Relaxed surfaces of Ta3Fe3Si5Al (Immm)

Miller indices refer to the conventional cell with roughly a = 5.1 Å, b = 7.6 Å, c = 16.4 Å. A slab's termination, or an adsorbate's site, needn't be the most stable one. Unless it was free, the lattice is the bulk crystal's, which may come from another functional.

A (001) slab (4 Al, 12 Fe, 20 Si and 12 Ta atoms, net moment 1.1 μB), relaxed in r2SCAN with the first 22 atoms held:
48
Lattice="5.0504 0 0 0 7.7264 0 0 0 30.2758" pbc="T T F"
Si 1.311 0 12.403
Si 3.74 0 12.403
Fe 0 1.841 12.403
Al 1.279 3.863 12.403
Al 3.771 3.863 12.403
Fe 0 5.885 12.403
Ta 2.525 1.727 13.96
Ta 2.525 6 13.96
Si 0 2.652 14.553
Si 0 5.074 14.553
Ta 0 0 14.748
Si 2.525 3.863 15.528
Si 2.525 0 15.929
Fe 1.263 1.932 16.442
Fe 3.788 1.932 16.442
Fe 1.263 5.795 16.442
Fe 3.788 5.795 16.442
Si 0 3.863 16.955
Si 0 0 17.356
Ta 2.525 3.863 18.136
Si 2.525 1.211 18.33
Si 2.525 6.516 18.33
Si 0 0 7.513
Si 0 3.863 8.034
Fe 3.81 1.895 8.326
Fe 1.24 5.831 8.326
Fe 1.242 1.908 8.442
Fe 3.808 5.818 8.442
Si 2.525 0 8.639
Si 2.525 3.863 8.839
Ta 0 0 10.112
Si 5.036 2.659 10.295
Si 0.014 5.067 10.295
Ta 2.525 1.725 10.792
Ta 2.525 6.002 10.792
Ta 0.001 2.124 18.932
Ta 5.05 5.603 18.932
Fe 2.525 2.028 20.438
Fe 2.526 5.698 20.438
Si 1.207 3.864 20.452
Si 3.843 3.863 20.452
Al 1.239 0 20.638
Al 3.812 0 20.638
Ta 0 2.249 22.043
Ta 0 5.478 22.043
Ta 2.525 3.863 22.649
Si 2.525 1.26 22.705
Si 2.526 6.466 22.705

A (110) slab (6 Al, 18 Fe, 30 Si and 18 Ta atoms, net moment 4.3 μB), relaxed in r2SCAN with the first 24 atoms held:
72
Lattice="9.2306 0 0 -4.6153 8.0776 0 0 0 26.9198" pbc="T T F"
Si 1.382 3.526 11.677
Fe -0.926 4.039 11.677
Fe 3.689 4.039 11.677
Si 5.997 4.552 11.677
Si 7.011 2.15 12.34
Si 2.395 5.927 12.34
Ta 2.827 1.557 12.622
Ta -1.788 6.521 12.622
Si 0.717 0 12.694
Al 5.297 0 12.748
Fe 7.689 0 12.784
Ta 0 2.345 13.791
Si 4.615 3.125 13.791
Fe -2.308 4.039 13.791
Fe 2.308 4.039 13.791
Si 0 4.953 13.791
Ta 4.615 5.732 13.791
Fe 1.541 0 14.799
Al 3.934 0 14.834
Si 8.513 0 14.888
Ta 6.404 1.557 14.96
Ta 1.788 6.521 14.96
Si 2.22 2.15 15.242
Si -2.395 5.927 15.242
Si 4.076 3.428 7.426
Si -0.539 4.649 7.426
Fe 6.421 4.022 7.481
Fe 1.806 4.055 7.481
Si 0.475 2.169 8.104
Si 5.09 5.908 8.104
Si 3.401 0 8.234
Al 7.95 0 8.199
Fe 1.088 0 8.566
Ta 5.479 1.536 8.571
Ta 0.864 6.541 8.571
Ta 2.747 2.341 9.534
Si 7.438 3.085 9.482
Si 2.823 4.992 9.482
Ta -1.869 5.737 9.534
Fe 5.087 4.01 9.588
Fe 0.471 4.068 9.588
Fe 4.304 0 10.511
Si 2.041 0 10.63
Al 6.777 0 10.562
Ta -0.071 1.562 10.733
Ta 4.545 6.516 10.733
Si 4.965 2.168 11.081
Si 0.35 5.91 11.081
Si -1.377 3.557 15.908
Si 3.238 4.52 15.908
Fe 0.935 4.012 15.957
Fe 5.55 4.066 15.957
Si 4.282 2.188 16.517
Si -0.333 5.89 16.517
Ta 0.079 1.578 16.795
Ta 4.694 6.499 16.795
Al 2.443 0 16.986
Fe 4.941 0 17.048
Si 7.212 0 16.95
Ta 6.54 2.313 17.979
Ta 1.925 5.765 17.979
Fe 4.141 3.972 18.21
Fe -0.474 4.106 18.21
Si 1.76 3.136 18.251
Si 6.375 4.941 18.251
Ta 3.791 1.415 18.928
Ta -0.825 6.663 18.928
Fe 8.194 0 18.981
Si 5.909 0 19.342
Al 1.329 0 19.401
Si -0.311 2.119 19.408
Si 4.304 5.958 19.408

A (011) slab (4 Al, 12 Fe, 20 Si and 12 Ta atoms, net moment 0.7 μB), relaxed in r2SCAN with the first 19 atoms held:
48
Lattice="5.0504 0 0 2.5252 8.9539 0 0 0 28.6759" pbc="T T F"
Ta 2.525 2.149 11.821
Ta 2.525 6.838 11.947
Si 5.05 3.084 12.4
Si 5.05 5.773 12.456
Fe 5.05 0.795 12.596
Si 2.525 4.486 13.072
Ta 5.05 8.294 13.164
Si 2.525 8.158 14.256
Al 1.279 1.667 14.42
Al 3.771 1.667 14.42
Fe 3.788 6.144 14.42
Fe 6.313 6.144 14.42
Si 5.05 4.129 14.585
Ta 2.525 3.993 15.676
Si 5.05 7.802 15.768
Fe 5.05 2.539 16.244
Si 5.05 0.249 16.44
Si 2.525 6.514 16.384
Ta 5.05 5.449 16.894
Al 6.317 7.243 7.384
Al 3.792 7.261 7.378
Si 5.05 0.671 7.571
Fe 1.27 2.719 7.556
Fe 3.803 2.757 7.613
Ta 2.534 0.646 8.644
Si 5.134 4.545 8.738
Fe 2.529 8.08 9.333
Si 2.505 3.252 9.428
Si 2.52 5.832 9.486
Ta 5.049 2.106 9.901
Ta 5.057 6.799 10.045
Si 1.309 0.008 10.922
Si 3.744 0.009 10.921
Fe 3.806 4.479 10.924
Fe 6.309 4.475 10.968
Ta 2.538 1.174 17.026
Fe 3.82 7.821 17.73
Si 1.301 3.316 17.922
Si 3.758 3.329 17.931
Fe 6.336 7.804 17.923
Ta 2.511 5.469 18.811
Ta 5.056 1.169 18.931
Si 4.994 6.55 19.404
Si 2.499 0.106 19.471
Fe 5.07 4.281 19.61
Si 2.808 7.756 19.94
Ta 2.535 2.614 20.101
Si 5.056 2.598 21.118

A (103) slab (6 Al, 18 Fe, 30 Si and 18 Ta atoms), relaxed in r2SCAN with the first 24 atoms held:
72
Lattice="7.7264 0 0 -3.8632 11.0742 0 0 0 25.4366" pbc="T T F"
Si -1.211 9.188 11.134
Si 1.211 9.188 11.134
Ta 3.863 9.33 11.267
Fe 1.932 0.355 11.505
Fe 5.795 0.355 11.505
Ta 3.863 2.454 11.742
Si 1.211 2.596 11.876
Si 6.516 2.596 11.876
Al 0 5.039 12.414
Si 3.863 5.061 12.391
Ta -2.137 7.027 12.57
Ta 2.137 7.027 12.57
Si 0 10.939 12.777
Si 0 0.158 13.051
Fe 2.022 4.164 13.347
Fe 5.705 4.164 13.347
Fe -1.932 9.701 13.347
Fe 1.932 9.701 13.347
Si 0 8.171 13.642
Si 3.863 8.464 13.917
Ta 2.137 1.301 14.124
Ta 5.59 1.301 14.124
Al 0 3.289 14.28
Si 3.863 3.268 14.303
Si 2.61 1.419 7.439
Si 5.124 1.419 7.434
Fe 1.945 3.788 7.728
Fe 5.783 3.787 7.728
Ta 0.002 1.63 7.867
Si -1.21 6.004 8.149
Si 1.213 6.005 8.147
Ta 3.864 5.748 8.293
Si 3.863 8.503 8.553
Al 0 8.737 8.687
Ta -2.242 10.496 8.973
Ta 2.242 10.497 8.972
Si 3.863 3.254 9.05
Si 0 3.788 9.237
Fe -2.03 7.641 9.572
Fe 2.03 7.642 9.572
Fe 1.938 2.102 9.674
Fe 5.789 2.101 9.673
Si 3.863 0.533 9.897
Si 0 0.879 10.357
Ta 2.147 4.763 10.431
Ta 5.579 4.762 10.432
Al 0 6.763 10.523
Si 3.863 6.764 10.638
Si -1.203 5.732 14.81
Si 1.202 5.733 14.809
Ta 3.863 5.964 14.941
Fe -1.926 7.993 15.23
Fe 1.925 7.993 15.23
Ta -0.001 10.112 15.406
Si -2.678 10.257 15.47
Si 2.677 10.257 15.471
Si 3.862 1.66 16.206
Ta 2.229 3.653 16.211
Ta 5.496 3.653 16.212
Si -0.001 7.466 16.609
Al -0.001 2.08 16.717
Fe 2.004 0.698 16.996
Fe 5.721 0.698 16.996
Si -0.001 4.742 17.044
Fe -1.905 6.198 17.084
Fe 1.903 6.198 17.084
Si 3.862 7.598 17.169
Si 3.862 5.127 17.596
Ta -1.671 9.078 17.588
Ta 1.669 9.078 17.588
Al 3.862 10.73 17.84
Si -0.001 10.958 18.07

A (101) slab (6 Al, 18 Fe, 30 Si and 18 Ta atoms), relaxed in r2SCAN:
72
Lattice="7.7264 0 0 -3.8632 8.4631 0 0 0 29.3611" pbc="T T F"
Fe 5.619 3.41 7.55
Ta 1.541 0.623 8.226
Ta 6.151 0.707 8.172
Si 3.842 7.037 8.325
Si 3.866 2.072 8.351
Si -0.012 2.674 8.461
Al 0.034 7.538 8.548
Si -1.226 4.943 9.141
Ta 3.886 4.6 9.294
Si 1.193 4.884 9.312
Fe 1.952 2.714 9.705
Fe 2.042 6.942 9.79
Fe -2.019 7.027 9.777
Fe 5.834 2.701 9.919
Ta 0.004 0.69 10.54
Si 5.072 0.525 10.569
Si 2.677 0.558 10.599
Al 0.01 6.576 11.032
Si 3.874 6.567 11.083
Si 3.852 2.823 11.271
Si 0.025 3.205 11.302
Ta -2.098 4.737 11.775
Ta 2.116 4.735 11.812
Fe 1.904 2.003 12.235
Fe 5.778 1.967 12.296
Ta -2.132 7.682 12.742
Ta 2.149 7.675 12.748
Si 3.873 0.708 13.256
Si 0.006 1.11 13.321
Al 0.008 5.842 13.45
Si 3.876 5.827 13.427
Ta 3.875 3.211 13.988
Si -1.201 3.395 14.029
Si 1.213 3.396 14.037
Fe 1.954 1.225 14.657
Fe 5.818 1.21 14.703
Fe -2.013 5.449 14.68
Fe 2.033 5.449 14.68
Si -1.201 7.503 15.331
Si 1.213 7.502 15.323
Ta 3.875 7.687 15.372
Al 0.008 5.056 15.91
Si 3.876 5.071 15.933
Si 3.869 1.325 16.039
Si 0.01 1.727 16.104
Ta 2.149 3.223 16.612
Ta 5.594 3.216 16.619
Fe 5.768 0.432 17.125
Fe 1.915 0.468 17.064
Ta 2.115 6.164 17.548
Ta -2.098 6.16 17.585
Si 0.025 7.694 18.058
Si 3.853 8.075 18.089
Al 0.01 4.322 18.328
Si 3.874 4.331 18.277
Ta 3.868 1.745 18.82
Si 1.209 1.909 18.791
Si 6.541 1.877 18.761
Fe -1.892 8.197 19.441
Fe 5.708 3.871 19.584
Fe 2.043 3.956 19.571
Fe 1.953 8.184 19.655
Si 1.194 6.014 20.049
Ta 3.886 6.298 20.066
Si -1.225 5.956 20.219
Al 0.035 3.359 20.812
Si -0.011 8.224 20.899
Si 0.003 0.363 21.009
Si 3.843 3.861 21.036
Ta 5.404 1.811 21.134
Ta 2.289 1.728 21.188
Fe -2.107 7.488 21.81

A (013) slab (6 Al, 18 Fe, 30 Si and 18 Ta atoms, net moment 1.5 μB), relaxed in r2SCAN with the first 26 atoms held:
72
Lattice="5.0504 0 0 2.5252 14.1268 0 0 0 28.0694" pbc="T T F"
Fe 2.525 6.4 11.784
Si 2.525 10.282 11.868
Si 5.05 13.244 12.256
Ta 2.525 3.549 12.655
Fe 1.263 0.995 12.94
Fe 3.788 0.995 12.94
Al 3.804 8.059 12.94
Al 6.296 8.059 12.94
Ta 5.05 10.702 12.884
Ta 5.05 5.416 12.995
Ta 2.525 12.569 13.225
Si 5.05 2.873 13.623
Si 2.525 5.836 14.011
Fe 2.525 9.717 14.096
Si 2.525 2.057 14.794
Si 5.05 0.507 14.901
Ta 5.05 13.535 14.859
Fe 1.263 4.165 15.149
Fe 3.788 4.165 15.149
Si 3.836 11.228 15.149
Si 6.265 11.228 15.149
Si 2.525 7.823 15.396
Ta 5.05 8.922 15.438
Si 5.05 6.272 15.503
Fe 2.525 12.739 16.202
Si 5.05 2.494 16.286
Si 2.526 3.85 7.534
Si 5.064 6.886 7.796
Si 2.507 10.781 8.238
Al 1.226 1.786 8.436
Al 3.824 1.788 8.431
Fe 3.773 8.741 8.436
Ta 5.039 11.263 8.438
Ta 5.052 4.398 8.459
Fe 6.293 8.747 8.555
Ta 2.521 13.301 8.738
Ta 2.524 6.221 8.819
Si 5.047 13.721 9.221
Fe 2.525 3.321 9.83
Ta 5.046 7.191 10.432
Si 2.536 8.317 10.488
Si 4.994 9.793 10.452
Si 1.217 4.9 10.714
Si 3.834 4.897 10.716
Fe 3.769 11.964 10.691
Fe 6.32 11.954 10.689
Si 2.521 1.417 10.967
Ta 5.05 2.599 11.015
Si 7.57 14.117 11.143
Si 2.531 5.447 16.659
Ta 2.535 9.888 17.104
Al 1.269 0.284 17.298
Al 3.757 0.255 17.343
Fe 6.317 7.315 17.264
Ta 2.527 2.961 17.401
Fe 3.776 7.338 17.371
Ta 5.052 11.767 17.404
Ta 5.041 4.77 17.71
Si 5.076 9.15 18.057
Fe 5.051 2.007 18.537
Si 2.537 12.258 18.458
Ta 2.588 5.734 19.209
Si 5.145 7.006 19.306
Si 2.406 8.351 19.285
Fe 3.812 10.544 19.447
Fe 6.318 10.5 19.481
Ta 2.465 1.074 19.637
Si 1.301 3.458 19.837
Si 5.034 0.096 19.869
Si 3.677 3.375 19.884
Si 5.508 12.657 19.93
Fe 4.962 5.157 20.495

A (010) slab (6 Al, 18 Fe, 30 Si and 18 Ta atoms, net moment 5.6 μB), relaxed in r2SCAN with the first 24 atoms held:
72
Lattice="5.0504 0 0 0 16.1552 0 0 0 25.2787" pbc="T T F"
Si 1.311 0 11.313
Si 3.74 0 11.313
Ta 0 2.345 11.313
Si 2.525 3.526 11.313
Si 0 4.953 11.313
Al 1.246 8.078 11.313
Al 3.804 8.078 11.313
Si 0 11.202 11.313
Si 2.525 12.629 11.313
Ta 0 13.81 11.313
Si 2.525 5.927 12.524
Si 2.525 10.228 12.524
Ta 2.525 1.557 13.04
Ta 2.525 14.598 13.04
Fe 0 0 13.155
Fe 1.263 4.039 13.245
Fe 3.788 4.039 13.245
Fe 1.263 12.116 13.245
Fe 3.788 12.116 13.245
Fe 2.525 8.078 13.335
Ta 0 6.521 13.45
Ta 0 9.634 13.45
Si 0 2.15 13.966
Si 0 14.005 13.966
Al 1.3 0 7.319
Si 1.314 8.078 7.296
Si 3.744 8.078 7.257
Al 3.82 0 7.359
Si 0.006 4.546 7.377
Si 0.006 11.609 7.377
Si 2.156 3.132 7.511
Si 2.156 13.023 7.511
Ta 2.55 5.688 7.572
Ta 2.55 10.468 7.572
Si 0.016 2.229 8.648
Si 0.016 13.927 8.648
Ta 5.039 6.54 9.121
Ta 5.039 9.615 9.121
Fe 2.537 8.078 9.287
Fe 0.031 0 9.426
Fe 3.755 4.052 9.369
Fe 3.755 12.103 9.369
Ta 2.534 1.562 9.549
Fe 1.23 4.145 9.502
Fe 1.23 12.01 9.502
Ta 2.534 14.593 9.549
Si 2.531 5.964 10.133
Si 2.531 10.191 10.133
Al 1.287 0 15.182
Al 3.794 0 15.203
Si 2.556 3.133 15.158
Si 5.048 4.503 15.164
Ta 2.535 5.736 15.163
Si 1.222 8.078 15.197
Si 3.824 8.078 15.203
Ta 2.535 10.419 15.163
Si 5.048 11.653 15.164
Si 2.556 13.022 15.158
Ta 5.048 6.472 16.846
Ta 5.048 9.683 16.846
Fe 1.301 4.073 17.029
Fe 1.301 12.082 17.029
Ta 2.538 1.549 17.155
Fe 3.766 4.081 17.158
Fe 2.505 8.078 17.166
Fe 3.766 12.074 17.158
Ta 2.538 14.606 17.155
Fe 0.036 0 17.289
Si 0.012 2.222 17.575
Si 0.012 13.933 17.575
Si 2.525 5.917 17.863
Si 2.525 10.238 17.863

A (112) slab (6 Al, 18 Fe, 30 Si and 18 Ta atoms, net moment 0.9 μB), relaxed in r2SCAN with the first 24 atoms held:
72
Lattice="9.2306 0 0 -1.852 9.1169 0 0 0 25.5577" pbc="T T F"
Fe -0.311 8.65 11.195
Al 2.082 8.633 11.227
Si 6.661 8.608 11.275
Ta 0 2.078 11.39
Si 4.615 2.768 11.752
Si 2.395 5.924 11.765
Ta 6.404 0.837 12.06
Fe 2.308 3.578 12.176
Fe 6.923 3.578 12.176
Ta 7.442 6.32 12.291
Si 2.22 1.232 12.586
Si 0 4.388 12.599
Ta 4.615 5.079 12.961
Al 0.682 7.64 13.124
Si 5.333 7.665 13.076
Fe 3.074 7.624 13.156
Ta -1.788 9.078 13.734
Si 4.247 0.618 13.76
Si 7.849 2.144 13.81
Fe 0.926 2.598 14.048
Fe 5.541 2.598 14.048
Si 3.234 3.053 14.286
Si 6.835 4.579 14.337
Ta 1.788 5.235 14.362
Si 1.871 1.409 7.365
Fe 4.16 1.455 7.497
Al 6.749 1.764 7.461
Ta 2.612 3.888 7.932
Si 7.399 4.656 7.998
Si 5.093 7.839 8.063
Fe 5.161 5.583 8.33
Fe 0.427 5.608 8.35
Ta -0.055 2.818 8.453
Si 2.899 6.446 8.52
Si 4.995 3.266 8.662
Ta 0.943 8.291 8.663
Si 0.645 0.414 9.184
Al 5.286 0.385 9.288
Ta 7.35 6.959 9.288
Fe 7.646 0.422 9.39
Ta 2.794 1.917 9.974
Si 6.983 2.569 10.001
Si 1.346 4.13 10.16
Fe -0.912 4.577 10.329
Fe 3.693 4.572 10.26
Si 5.989 4.988 10.541
Si 0.384 6.555 10.596
Ta 4.528 7.167 10.642
Fe 6.167 6.696 14.946
Si 3.896 6.609 14.965
Ta 6.514 0.139 15.144
Al -0.669 6.693 15.07
Si -0.367 3.971 15.417
Si 1.862 0.768 15.464
Fe 4.129 1.568 15.839
Fe 8.791 1.616 15.939
Ta 1.907 7.978 15.897
Ta 4.696 4.363 16.092
Si 6.375 2.435 16.44
Si 6.917 8.368 16.472
Ta 1.868 3.133 16.635
Fe 0.363 5.517 16.949
Si 2.64 5.675 17.027
Al 7.048 5.769 17.105
Ta 4.655 7.309 17.225
Si -0.177 7.716 17.542
Si 5.108 0.328 17.615
Fe 2.712 0.712 17.755
Fe 7.426 0.727 17.849
Ta 8.37 3.38 17.838
Si 4.139 2.592 17.985
Si 0.557 1.369 18.188

A (012) slab (8 Al, 24 Fe, 40 Si and 24 Ta atoms, net moment 1.4 μB), relaxed in r2SCAN with the first 44 atoms held:
96
Lattice="5.0504 0 0 0 22.3558 0 0 0 27.1081" pbc="T T F"
Fe 0 11.954 11.218
Fe 2.525 0.901 11.348
Fe 1.263 6.428 11.283
Fe 3.788 6.428 11.283
Fe 1.263 17.606 11.283
Fe 3.788 17.606 11.283
Ta 0 8.987 11.508
Si 0 19.601 12.047
Si 0 15.743 12.068
Ta 2.525 10.75 12.211
Si 2.525 21.142 12.249
Si 2.525 8.134 12.324
Ta 0 22.211 12.507
Si 1.214 2.174 12.679
Si 3.836 2.174 12.679
Al 1.279 13.352 12.679
Al 3.771 13.352 12.679
Ta 0 4.492 12.851
Si 2.525 18.57 13.033
Si 2.525 5.561 13.109
Ta 2.525 15.954 13.147
Si 0 7.102 13.311
Si 0 10.961 13.29
Ta 0 17.717 13.85
Fe 2.525 3.447 14.01
Fe 1.263 9.098 14.075
Fe 3.788 9.098 14.075
Fe 0 14.749 14.14
Fe 1.263 20.276 14.075
Fe 3.788 20.276 14.075
Ta 2.525 0.479 14.3
Si 2.525 11.094 14.839
Si 2.525 7.235 14.859
Ta 0 2.242 15.003
Si 0 12.635 15.04
Si 0 21.982 15.116
Ta 2.525 13.704 15.299
Al 1.246 4.844 15.471
Al 3.804 4.844 15.471
Si 1.311 16.022 15.471
Si 3.74 16.022 15.471
Ta 2.525 18.341 15.642
Si 0 10.062 15.825
Si 0 19.409 15.901
Si 2.516 13.193 7.362
Ta 2.532 10.685 7.718
Fe 5.032 9.361 8.322
Ta 5.041 12.35 8.324
Fe 3.779 14.895 8.414
Fe 1.28 14.873 8.516
Si 0.005 16.917 8.613
Ta 2.526 17.374 8.919
Si 2.529 1.799 9.222
Si 2.466 5.813 9.266
Si 0.021 7.221 9.394
Ta 0 19.293 9.571
Ta 2.54 8.347 9.677
Al 1.228 21.928 9.792
Al 3.828 21.929 9.782
Si 1.28 10.651 9.892
Si 3.768 10.652 9.904
Ta 2.53 12.96 10.038
Si 2.527 19.641 10.134
Si 0.011 4.728 10.177
Ta 0.006 2.133 10.348
Si 5.034 14.085 10.333
Si 2.564 15.515 10.588
Ta 2.537 3.861 10.97
Ta 0.006 7.467 16.048
Si 2.531 2.47 16.165
Si 2.593 20.926 16.311
Ta 2.519 9.193 16.707
Fe 5.047 17.331 16.738
Fe 1.321 0.533 16.82
Fe 3.79 11.788 16.781
Fe 3.859 0.663 16.882
Fe 1.252 11.782 16.871
Fe 2.541 6.32 16.991
Ta 0.002 14.361 17.112
Si 0.309 2.601 17.582
Si 0 21.114 17.663
Ta 2.518 16.16 17.841
Si 2.51 4.169 17.874
Ta 5.013 5.186 17.902
Si 2.534 13.439 17.912
Al 1.274 18.807 18.198
Al 3.764 18.798 18.201
Ta 0.069 9.848 18.379
Si 3.836 7.496 18.548
Si 1.164 7.406 18.569
Si 2.615 11.079 18.708
Si 4.943 12.402 18.934
Si 5.04 16.498 18.891
Fe 2.438 9.039 19.528
Fe 1.236 14.526 19.49
Fe 3.786 14.526 19.503

A (100) slab (10 Al, 30 Fe, 50 Si and 30 Ta atoms), relaxed in r2SCAN:
120
Lattice="7.7264 0 0 0 16.1552 0 0 0 27.5593" pbc="T T F"
Al 3.862 16.112 7.37
Fe 1.638 4.025 7.536
Fe 6.087 4.025 7.535
Si 3.863 8.095 7.563
Si 2.631 2.1 8.638
Si 5.094 2.1 8.639
Si 3.863 4.446 8.589
Fe 1.717 16.137 8.594
Fe 6.007 16.135 8.594
Si 0 5.162 8.701
Si 2.625 14.028 8.682
Si 5.099 14.026 8.685
Ta 2.29 6.447 8.827
Ta 5.436 6.446 8.827
Ta 2.208 9.633 8.862
Ta 5.519 9.633 8.863
Si 0 11.053 8.919
Si 3.864 11.603 8.869
Ta -0.001 2.458 8.962
Ta 7.725 13.82 9.027
Al 0 7.984 9.639
Fe 1.918 12.156 9.916
Fe 5.808 12.155 9.919
Si 7.725 0.034 10.042
Fe 1.974 4.015 10.003
Fe 5.751 4.015 10.003
Si 3.864 8.079 10.02
Al 3.862 16.13 9.956
Ta 1.753 1.554 11.244
Ta 5.973 1.554 11.245
Fe 1.994 8.101 11.193
Fe 5.732 8.1 11.193
Si 1.2 10.245 11.245
Si 6.526 10.245 11.246
Si 3.862 13.035 11.237
Ta 1.733 14.604 11.247
Ta 5.992 14.603 11.249
Si 3.863 3.122 11.311
Si -0.001 3.562 11.342
Ta 3.863 5.724 11.279
Si 1.21 5.933 11.251
Si 6.516 5.933 11.252
Ta 3.864 10.43 11.331
Si 0 12.608 11.357
Si 0 0.015 12.479
Al 3.864 0.003 12.485
Fe 1.932 4.054 12.518
Fe 5.794 4.054 12.519
Al 0 8.101 12.481
Fe 1.936 12.117 12.501
Fe 5.79 12.116 12.503
Si 3.863 8.079 12.552
Fe 1.843 0.009 13.779
Fe 5.884 0.009 13.78
Si 2.653 2.171 13.779
Si 5.074 2.171 13.78
Ta 0 2.347 13.78
Si 3.863 4.569 13.78
Si 0 4.947 13.78
Ta 2.111 6.558 13.78
Ta 5.616 6.558 13.78
Ta 2.121 9.624 13.779
Ta 5.606 9.624 13.78
Si 0 11.227 13.78
Si 3.863 11.632 13.78
Ta 0 13.837 13.78
Si 2.648 13.999 13.778
Si 5.078 13.999 13.781
Fe 1.932 4.054 15.041
Fe 5.794 4.054 15.041
Si 3.863 8.079 15.007
Si 0 0.015 15.08
Al 3.863 0.003 15.075
Al 0 8.101 15.078
Fe 1.936 12.116 15.056
Fe 5.79 12.117 15.058
Si 3.864 3.122 16.249
Si 0.001 3.562 16.217
Ta 3.863 10.43 16.229
Si 0 12.608 16.202
Ta 1.754 1.554 16.314
Ta 5.974 1.554 16.315
Ta 3.863 5.724 16.28
Si 1.21 5.933 16.308
Si 6.516 5.933 16.308
Si 1.2 10.245 16.313
Si 6.526 10.245 16.315
Si 3.865 13.035 16.322
Ta 1.734 14.603 16.31
Ta 5.994 14.604 16.313
Fe 1.994 8.1 16.366
Fe 5.732 8.101 16.366
Si 0.001 0.034 17.517
Si 3.863 8.079 17.539
Fe 1.975 4.015 17.556
Fe 5.752 4.015 17.556
Fe 1.918 12.155 17.64
Fe 5.808 12.156 17.643
Al 3.864 16.13 17.604
Al 0 7.984 17.92
Ta 0.002 13.82 18.532
Ta 0.001 2.458 18.597
Si 0 11.053 18.641
Ta 2.29 6.446 18.732
Ta 5.436 6.447 18.732
Ta 2.207 9.633 18.696
Ta 5.518 9.633 18.697
Si 3.862 11.603 18.69
Si 2.632 2.1 18.921
Si 5.096 2.1 18.921
Si 0 5.162 18.858
Si 2.627 14.026 18.874
Si 5.101 14.028 18.877
Si 3.863 4.446 18.97
Fe 1.72 16.135 18.965
Fe 6.009 16.137 18.965
Fe 1.639 4.025 20.024
Fe 6.088 4.025 20.024
Si 3.863 8.095 19.996
Al 3.864 16.112 20.19

A (015) slab (8 Al, 24 Fe, 40 Si and 24 Ta atoms, net moment 0.1 μB), relaxed in r2SCAN with the first 36 atoms held:
96
Lattice="5.0504 0 0 2.5252 20.937 0 0 0 27.5602" pbc="T T F"
Si 2.525 11.428 11.418
Si 5.05 9.935 11.849
Fe 1.263 7.8 11.948
Fe 3.788 7.8 11.948
Al 3.804 18.268 11.948
Al 6.296 18.268 11.948
Si 2.525 5.665 12.046
Si 5.05 4.172 12.477
Ta 2.525 13.8 12.621
Ta 5.05 15.697 12.559
Ta 2.525 3.089 12.668
Fe 2.525 20.134 12.728
Si 2.525 9.384 13.166
Si 1.311 0.896 13.438
Si 3.74 0.896 13.438
Si 5.05 6.406 13.412
Fe 3.788 11.364 13.438
Fe 6.313 11.364 13.438
Si 2.525 16.322 13.464
Si 5.05 13.344 13.71
Fe 5.05 2.594 14.148
Ta 5.05 19.639 14.208
Ta 2.525 7.031 14.317
Ta 5.05 8.929 14.255
Si 2.525 18.556 14.399
Si 5.05 17.063 14.83
Al 1.279 4.46 14.928
Al 3.771 4.46 14.928
Fe 3.788 14.928 14.928
Fe 6.313 14.928 14.928
Si 2.525 12.793 15.027
Ta 2.525 1.888 15.54
Si 5.05 11.3 15.458
Ta 2.525 10.217 15.649
Ta 2.525 20.928 15.602
Fe 5.05 6.325 15.708
Si 2.524 13.018 7.515
Si 2.448 4.51 8.292
Ta 5.004 5.428 8.447
Ta 5.047 13.732 8.42
Ta 2.519 15.446 8.445
Si 5.277 2.823 8.763
Al 3.819 11.167 8.882
Al 6.278 11.167 8.881
Fe 1.311 0.635 9.033
Fe 3.806 0.716 9.092
Si 4.77 19.398 9.166
Si 2.526 17.865 9.401
Ta 5.054 8.544 9.626
Ta 5.048 16.84 9.574
Ta 2.521 6.689 9.71
Fe 2.524 13.002 9.895
Si 2.486 2.339 10.1
Si 2.532 9.201 10.157
Fe 3.795 4.237 10.39
Si 2.517 20.126 10.388
Fe 1.271 4.278 10.498
Si 3.839 14.701 10.484
Si 6.258 14.698 10.485
Si 5.048 6.237 10.793
Ta 5.04 1.805 11.238
Ta 5.05 12.51 11.227
Fe 2.522 16.385 11.202
Ta 5.053 20.873 11.35
Si 2.526 16.459 16.163
Si 5.064 13.531 16.329
Si 5.023 2.532 16.41
Si 1.321 8 16.443
Si 3.73 8 16.444
Fe 3.788 18.485 16.414
Fe 6.324 18.467 16.359
Si 5.057 20.445 16.749
Fe 5.05 9.706 16.984
Ta 2.524 5.757 17.185
Si 5.055 4.754 17.314
Ta 5.044 16.052 17.265
Ta 2.512 14.141 17.418
Fe 1.238 1.132 17.797
Fe 3.814 1.056 17.947
Si 2.527 3.067 18.14
Al 3.784 11.521 18.088
Al 6.322 11.51 18.091
Si 2.506 19.911 18.062
Si 5.134 18.556 18.405
Ta 2.527 8.986 18.538
Fe 5.072 13.611 18.547
Ta 5.051 7.095 18.585
Ta 2.594 17.334 18.577
Si 5.068 2.777 18.979
Fe 1.259 4.784 19.329
Fe 3.793 4.776 19.317
Si 5.05 9.639 19.338
Si 3.756 15.163 19.564
Si 6.344 15.21 19.553
Si 2.531 6.721 19.705
Fe 5.003 17.034 19.973
